Relaxed structures from a DFT study of Ti(N(CH3)2)2Cl adsorbed on Al-terminated Al3Ti(110)

They can include metastable forms and reference structures, such as a clean host or a free molecule. Learned potentials proposed many of the starting structures, and made any amorphous part.

A slab (Al66C4ClH12N2Ti19), relaxed in rev-vdW-DF2 with the first 48 atoms held:
104
Lattice="10.842 0 0 -2.7105 12.9145 0 0 0 25" pbc="T T F"
Al 1.355 2.152 6
Al 4.066 2.152 6
Al 6.776 2.152 6
Al 9.487 2.152 6
Al -1.355 6.457 6
Al 1.355 6.457 6
Al 4.066 6.457 6
Al 6.776 6.457 6
Al -1.355 10.762 6
Al 1.355 10.762 6
Al 4.066 10.762 6
Al 6.776 10.762 6
Al 0 0 7.355
Ti 2.711 0 7.355
Al 5.421 0 7.355
Ti 8.132 0 7.355
Ti 0 4.305 7.355
Al 2.71 4.305 7.355
Ti 5.421 4.305 7.355
Al 8.132 4.305 7.355
Al 0 8.61 7.355
Ti 2.711 8.61 7.355
Al 5.421 8.61 7.355
Ti 8.131 8.61 7.355
Al 1.355 2.152 8.71
Al 4.066 2.152 8.71
Al 6.776 2.152 8.71
Al 9.487 2.152 8.71
Al -1.355 6.457 8.71
Al 1.355 6.457 8.71
Al 4.066 6.457 8.71
Al 6.776 6.457 8.71
Al -1.355 10.762 8.71
Al 1.355 10.762 8.71
Al 4.066 10.762 8.71
Al 6.776 10.762 8.71
Ti 0 0 10.066
Al 2.711 0 10.066
Ti 5.421 0 10.066
Al 8.132 0 10.066
Al 0 4.305 10.066
Ti 2.71 4.305 10.066
Al 5.421 4.305 10.066
Ti 8.132 4.305 10.066
Ti 0 8.61 10.066
Al 2.711 8.61 10.066
Ti 5.421 8.61 10.066
Al 8.131 8.61 10.066
Al 6.77 2.148 11.409
Al 1.351 2.156 11.411
Al 4.061 2.152 11.412
Al 9.481 2.155 11.41
Al -1.354 6.458 11.371
Al 1.358 6.455 11.432
Al 4.069 6.455 11.367
Al 6.78 6.452 11.403
Al -1.354 10.761 11.37
Al 1.358 10.764 11.431
Al 4.069 10.765 11.369
Al 6.779 10.767 11.406
Ti -0.014 4.317 12.78
Ti 5.416 4.306 12.782
Ti 2.719 8.611 12.843
Ti 8.138 8.609 12.77
Ti -0.013 12.908 12.78
Ti 5.416 12.91 12.781
Al 8.116 4.279 12.946
Al 5.453 8.611 12.891
Al 10.828 0.029 12.953
Al 2.704 4.325 12.979
Al 0.009 8.609 13.017
Al 2.704 12.892 12.973
Al 9.439 6.428 13.983
Al 4.104 6.481 13.973
Al 4.107 10.739 13.974
Al -1.403 10.793 13.981
Al 4.053 2.139 14.066
Al 1.349 2.163 14.066
Al 6.764 2.15 14.065
Al 9.482 2.158 14.068
Al 6.775 6.46 14.055
Al 6.777 10.76 14.058
Al 1.312 6.388 14.207
Al 1.313 10.832 14.205
Ti 2.413 8.611 15.608
N 1.501 6.791 16.166
N 1.502 10.433 16.165
H 3.311 5.667 16.372
H -0.468 7.583 16.386
H -0.471 9.653 16.389
H 3.319 11.548 16.369
H 1.838 4.84 16.949
C 2.351 5.818 16.89
C 0.237 6.925 16.915
Cl 4.299 8.605 16.855
C 0.238 10.308 16.915
C 2.358 11.404 16.886
H 1.851 12.385 16.941
H -0.249 5.938 17.024
H -0.242 11.299 17.021
H 2.569 6.173 17.911
H 0.415 7.332 17.927
H 0.415 9.903 17.928
H 2.572 11.051 17.909

A slab (Al66C4ClH12N2Ti19, net moment 0.5 μB), relaxed in rev-vdW-DF2 with the first 48 atoms held:
104
Lattice="10.842 0 0 -2.7105 12.9145 0 0 0 25" pbc="T T F"
Al 1.355 2.152 6
Al 4.066 2.152 6
Al 6.776 2.152 6
Al 9.487 2.152 6
Al -1.355 6.457 6
Al 1.355 6.457 6
Al 4.066 6.457 6
Al 6.776 6.457 6
Al -1.355 10.762 6
Al 1.355 10.762 6
Al 4.066 10.762 6
Al 6.776 10.762 6
Al 0 0 7.355
Ti 2.711 0 7.355
Al 5.421 0 7.355
Ti 8.132 0 7.355
Ti 0 4.305 7.355
Al 2.71 4.305 7.355
Ti 5.421 4.305 7.355
Al 8.132 4.305 7.355
Al 0 8.61 7.355
Ti 2.711 8.61 7.355
Al 5.421 8.61 7.355
Ti 8.131 8.61 7.355
Al 1.355 2.152 8.71
Al 4.066 2.152 8.71
Al 6.776 2.152 8.71
Al 9.487 2.152 8.71
Al -1.355 6.457 8.71
Al 1.355 6.457 8.71
Al 4.066 6.457 8.71
Al 6.776 6.457 8.71
Al -1.355 10.762 8.71
Al 1.355 10.762 8.71
Al 4.066 10.762 8.71
Al 6.776 10.762 8.71
Ti 0 0 10.066
Al 2.711 0 10.066
Ti 5.421 0 10.066
Al 8.132 0 10.066
Al 0 4.305 10.066
Ti 2.71 4.305 10.066
Al 5.421 4.305 10.066
Ti 8.132 4.305 10.066
Ti 0 8.61 10.066
Al 2.711 8.61 10.066
Ti 5.421 8.61 10.066
Al 8.131 8.61 10.066
Al 1.357 2.152 11.368
Al 4.061 2.161 11.378
Al 6.777 2.155 11.423
Al 9.493 2.151 11.386
Al 1.356 6.458 11.408
Al 4.069 6.462 11.409
Al 6.775 6.459 11.418
Al 9.484 6.452 11.414
Al -1.354 10.757 11.378
Al 1.353 10.76 11.398
Al 4.064 10.761 11.379
Al 6.77 10.756 11.445
Ti 2.707 -0.001 12.768
Ti 8.136 0.011 12.784
Ti 0.002 4.281 12.777
Ti 5.414 4.293 12.789
Ti 2.714 8.615 12.777
Ti 8.139 8.621 12.795
Al 5.403 0.029 12.893
Al 2.709 4.337 12.938
Al 8.136 12.879 12.947
Al 8.121 4.264 13.028
Al 0.009 8.581 12.952
Al 5.428 8.639 12.988
Al 1.389 2.161 13.994
Al 4.028 2.175 14
Al -1.319 10.733 14.003
Al 1.354 10.756 14.044
Al 4.033 10.78 13.989
Al 9.536 2.172 14.093
Al 1.351 6.447 14.069
Al 4.074 6.454 14.063
Al 6.779 6.461 14.073
Al 9.485 6.452 14.068
Al 6.713 2.108 14.189
Al 6.793 10.734 14.258
Ti 8.188 0.068 15.483
N 6.83 1.52 16.108
N 6.552 11.209 16.185
H 3.443 12.403 16.2
H 4.872 0.661 16.404
Cl 9.904 1.51 16.425
H 4.763 10.063 16.436
H -2.328 12.022 16.382
H 7.661 3.406 16.575
C 5.939 0.499 16.656
C 7.821 11.364 16.925
C 6.973 2.668 17.013
C 5.711 10.272 16.958
H 6.23 9.307 17.109
H 8.306 10.38 17.067
H 5.996 3.159 17.17
H 6.054 0.408 17.749
H 7.645 11.809 17.921
H 7.38 2.355 17.991
H 5.474 10.687 17.956

A slab (Al66C4ClH12N2Ti19, net moment 0.7 μB), relaxed in rev-vdW-DF2 with the first 48 atoms held:
104
Lattice="10.842 0 0 -2.7105 12.9145 0 0 0 25" pbc="T T F"
Al 1.355 2.152 6
Al 4.066 2.152 6
Al 6.776 2.152 6
Al 9.487 2.152 6
Al -1.355 6.457 6
Al 1.355 6.457 6
Al 4.066 6.457 6
Al 6.776 6.457 6
Al -1.355 10.762 6
Al 1.355 10.762 6
Al 4.066 10.762 6
Al 6.776 10.762 6
Al 0 0 7.355
Ti 2.711 0 7.355
Al 5.421 0 7.355
Ti 8.132 0 7.355
Ti 0 4.305 7.355
Al 2.71 4.305 7.355
Ti 5.421 4.305 7.355
Al 8.132 4.305 7.355
Al 0 8.61 7.355
Ti 2.711 8.61 7.355
Al 5.421 8.61 7.355
Ti 8.131 8.61 7.355
Al 1.355 2.152 8.71
Al 4.066 2.152 8.71
Al 6.776 2.152 8.71
Al 9.487 2.152 8.71
Al -1.355 6.457 8.71
Al 1.355 6.457 8.71
Al 4.066 6.457 8.71
Al 6.776 6.457 8.71
Al -1.355 10.762 8.71
Al 1.355 10.762 8.71
Al 4.066 10.762 8.71
Al 6.776 10.762 8.71
Ti 0 0 10.066
Al 2.711 0 10.066
Ti 5.421 0 10.066
Al 8.132 0 10.066
Al 0 4.305 10.066
Ti 2.71 4.305 10.066
Al 5.421 4.305 10.066
Ti 8.132 4.305 10.066
Ti 0 8.61 10.066
Al 2.711 8.61 10.066
Ti 5.421 8.61 10.066
Al 8.131 8.61 10.066
Al 1.35 2.143 11.376
Al 4.066 2.151 11.43
Al 6.783 2.154 11.383
Al 9.49 2.152 11.367
Al -1.353 6.463 11.376
Al 1.353 6.461 11.394
Al 4.065 6.458 11.387
Al 6.773 6.463 11.442
Al -1.354 10.761 11.413
Al 1.356 10.769 11.413
Al 4.064 10.764 11.41
Al 6.774 10.753 11.413
Ti 2.704 0.017 12.793
Ti 8.132 0.02 12.773
Ti -0.004 4.307 12.764
Ti 5.431 4.291 12.782
Ti 2.714 8.608 12.778
Ti 8.14 8.593 12.794
Al 2.694 4.27 12.889
Al 0.012 8.643 12.947
Al 8.128 12.876 12.945
Al 5.409 0.047 13.027
Al 8.136 4.347 12.954
Al 5.426 8.573 12.997
Al 1.315 2.134 13.996
Al 9.523 2.142 13.991
Al 4.037 6.417 14.009
Al -1.312 6.487 13.999
Al 1.357 6.465 14.038
Al 6.831 2.125 14.088
Al -1.356 10.764 14.071
Al 1.36 10.775 14.07
Al 4.074 10.767 14.061
Al 6.771 10.755 14.07
Al 3.998 2.208 14.211
Al 6.8 6.501 14.254
Ti 5.549 4.226 15.474
H 2.744 4.511 16.025
N 4.079 2.847 16.12
N 6.591 5.998 16.178
Cl 7.234 2.778 16.444
H 8.568 5.217 16.352
H 4.759 7.059 16.474
H 5.08 1.028 16.6
H 2.035 3.041 16.737
C 2.963 3.643 16.667
C 7.868 5.857 16.908
C 4.315 1.696 17.017
C 5.721 6.882 16.981
H 3.38 1.119 17.136
H 8.337 6.848 17.058
H 6.201 7.865 17.147
H 3.204 4.001 17.686
H 7.706 5.397 17.898
H 4.653 2.029 18.013
H 5.514 6.435 17.971

A slab (Al66C4ClH12N2Ti19), relaxed in rev-vdW-DF2 with the first 48 atoms held:
104
Lattice="10.842 0 0 -2.7105 12.9145 0 0 0 25" pbc="T T F"
Al 1.355 2.152 6
Al 4.066 2.152 6
Al 6.776 2.152 6
Al 9.487 2.152 6
Al -1.355 6.457 6
Al 1.355 6.457 6
Al 4.066 6.457 6
Al 6.776 6.457 6
Al -1.355 10.762 6
Al 1.355 10.762 6
Al 4.066 10.762 6
Al 6.776 10.762 6
Al 0 0 7.355
Ti 2.711 0 7.355
Al 5.421 0 7.355
Ti 8.132 0 7.355
Ti 0 4.305 7.355
Al 2.71 4.305 7.355
Ti 5.421 4.305 7.355
Al 8.132 4.305 7.355
Al 0 8.61 7.355
Ti 2.711 8.61 7.355
Al 5.421 8.61 7.355
Ti 8.131 8.61 7.355
Al 1.355 2.152 8.71
Al 4.066 2.152 8.71
Al 6.776 2.152 8.71
Al 9.487 2.152 8.71
Al -1.355 6.457 8.71
Al 1.355 6.457 8.71
Al 4.066 6.457 8.71
Al 6.776 6.457 8.71
Al -1.355 10.762 8.71
Al 1.355 10.762 8.71
Al 4.066 10.762 8.71
Al 6.776 10.762 8.71
Ti 0 0 10.066
Al 2.711 0 10.066
Ti 5.421 0 10.066
Al 8.132 0 10.066
Al 0 4.305 10.066
Ti 2.71 4.305 10.066
Al 5.421 4.305 10.066
Ti 8.132 4.305 10.066
Ti 0 8.61 10.066
Al 2.711 8.61 10.066
Ti 5.421 8.61 10.066
Al 8.131 8.61 10.066
Al 4.072 2.145 11.389
Al 1.359 2.155 11.395
Al 6.78 2.151 11.369
Al 9.492 2.154 11.435
Al -1.352 6.455 11.408
Al 1.358 6.459 11.404
Al 4.07 6.465 11.396
Al 6.777 6.458 11.385
Al -1.357 10.761 11.411
Al 1.352 10.756 11.408
Al 4.065 10.763 11.41
Al 6.776 10.768 11.412
Ti 2.707 -0.001 12.784
Ti 8.123 0.015 12.784
Ti 0.023 4.308 12.839
Ti 5.428 4.303 12.766
Ti 2.711 8.607 12.787
Ti 8.129 8.595 12.784
Al 2.746 4.312 12.887
Al 2.701 12.879 12.938
Al 10.832 0.03 12.992
Al 8.139 4.289 12.96
Al -0.002 8.583 12.982
Al 5.42 8.631 12.954
Al 4.07 2.138 14.024
Al 6.727 2.124 13.979
Al 1.398 2.162 14.022
Al 1.398 6.447 14.04
Al 4.078 6.468 14.038
Al 6.749 6.465 14.017
Al 9.466 6.472 14.131
Al -1.365 10.751 14.063
Al 1.348 10.756 14.065
Al 4.07 10.767 14.068
Al 6.777 10.77 14.067
Al 9.441 2.129 14.211
Ti -0.058 4.202 15.68
H 3.282 4.276 15.765
N 9.549 2.55 16.173
H 7.756 3.702 16.282
H 0.295 1.159 16.484
Cl 9.498 6.044 16.538
C 8.271 2.897 16.826
N 1.465 4.152 16.818
C 2.908 4.214 16.796
H 9.51 0.543 16.888
C 10.165 1.433 16.922
H 7.604 2.014 16.859
H 3.35 3.314 17.272
H 3.274 5.1 17.352
H 8.439 3.235 17.865
H 10.319 1.704 17.98
H -0.132 4.048 18.231
C 0.969 4.108 18.194
H 1.373 3.229 18.73
H 1.263 5.021 18.745

A slab (Al66C4ClH12N2Ti19), relaxed in rev-vdW-DF2 with the first 48 atoms held:
104
Lattice="10.842 0 0 -2.7105 12.9145 0 0 0 25" pbc="T T F"
Al 1.355 2.152 6
Al 4.066 2.152 6
Al 6.776 2.152 6
Al 9.487 2.152 6
Al -1.355 6.457 6
Al 1.355 6.457 6
Al 4.066 6.457 6
Al 6.776 6.457 6
Al -1.355 10.762 6
Al 1.355 10.762 6
Al 4.066 10.762 6
Al 6.776 10.762 6
Al 0 0 7.355
Ti 2.711 0 7.355
Al 5.421 0 7.355
Ti 8.132 0 7.355
Ti 0 4.305 7.355
Al 2.71 4.305 7.355
Ti 5.421 4.305 7.355
Al 8.132 4.305 7.355
Al 0 8.61 7.355
Ti 2.711 8.61 7.355
Al 5.421 8.61 7.355
Ti 8.131 8.61 7.355
Al 1.355 2.152 8.71
Al 4.066 2.152 8.71
Al 6.776 2.152 8.71
Al 9.487 2.152 8.71
Al -1.355 6.457 8.71
Al 1.355 6.457 8.71
Al 4.066 6.457 8.71
Al 6.776 6.457 8.71
Al -1.355 10.762 8.71
Al 1.355 10.762 8.71
Al 4.066 10.762 8.71
Al 6.776 10.762 8.71
Ti 0 0 10.066
Al 2.711 0 10.066
Ti 5.421 0 10.066
Al 8.132 0 10.066
Al 0 4.305 10.066
Ti 2.71 4.305 10.066
Al 5.421 4.305 10.066
Ti 8.132 4.305 10.066
Ti 0 8.61 10.066
Al 2.711 8.61 10.066
Ti 5.421 8.61 10.066
Al 8.131 8.61 10.066
Al 1.353 2.144 11.41
Al 4.068 2.147 11.411
Al 6.777 2.159 11.411
Al 9.487 2.156 11.411
Al 4.061 6.45 11.37
Al -1.349 6.464 11.416
Al 1.355 6.453 11.351
Al 6.773 6.462 11.414
Al -1.36 10.765 11.424
Al 1.354 10.77 11.401
Al 4.064 10.766 11.4
Al 6.773 10.765 11.375
Ti 8.129 0.004 12.782
Ti 0.007 4.316 12.775
Ti 5.417 4.32 12.782
Ti 2.707 8.609 12.763
Ti 8.124 8.595 12.839
Ti 0 12.897 12.797
Al 2.713 4.248 12.932
Al 0.01 8.615 12.921
Al 5.396 8.595 12.885
Al 5.419 0.016 12.956
Al 8.133 4.364 13.037
Al 8.135 12.888 12.992
Al 1.408 6.423 13.947
Al 4.021 6.431 13.979
Al 1.36 10.774 14.046
Al 4.051 10.774 14.044
Al 6.737 10.759 13.985
Al 1.349 2.146 14.069
Al 4.066 2.15 14.071
Al 6.776 2.163 14.063
Al 9.492 2.163 14.061
Al -1.258 6.457 14.166
Al 6.685 6.488 14.156
Al -1.359 10.741 14.157
Ti 8.136 8.303 15.61
H 0.316 8.552 15.978
N -1.149 7.003 16.12
H 6.216 9.188 16.149
N 6.616 7.068 16.157
H 4.785 8.194 16.183
H 8.729 5.148 16.527
H 6.735 4.993 16.596
H 0.93 6.99 16.587
C 0.066 7.685 16.603
C 5.821 8.226 16.575
Cl -1.897 10.301 16.651
H -0.418 5.235 17.032
H 5.2 5.757 17.027
C 9.483 5.811 16.965
C 6.294 5.912 17.005
H -0.075 8.031 17.643
H 5.812 8.332 17.674
H 6.651 6.062 18.039
H 9.175 6.089 17.99
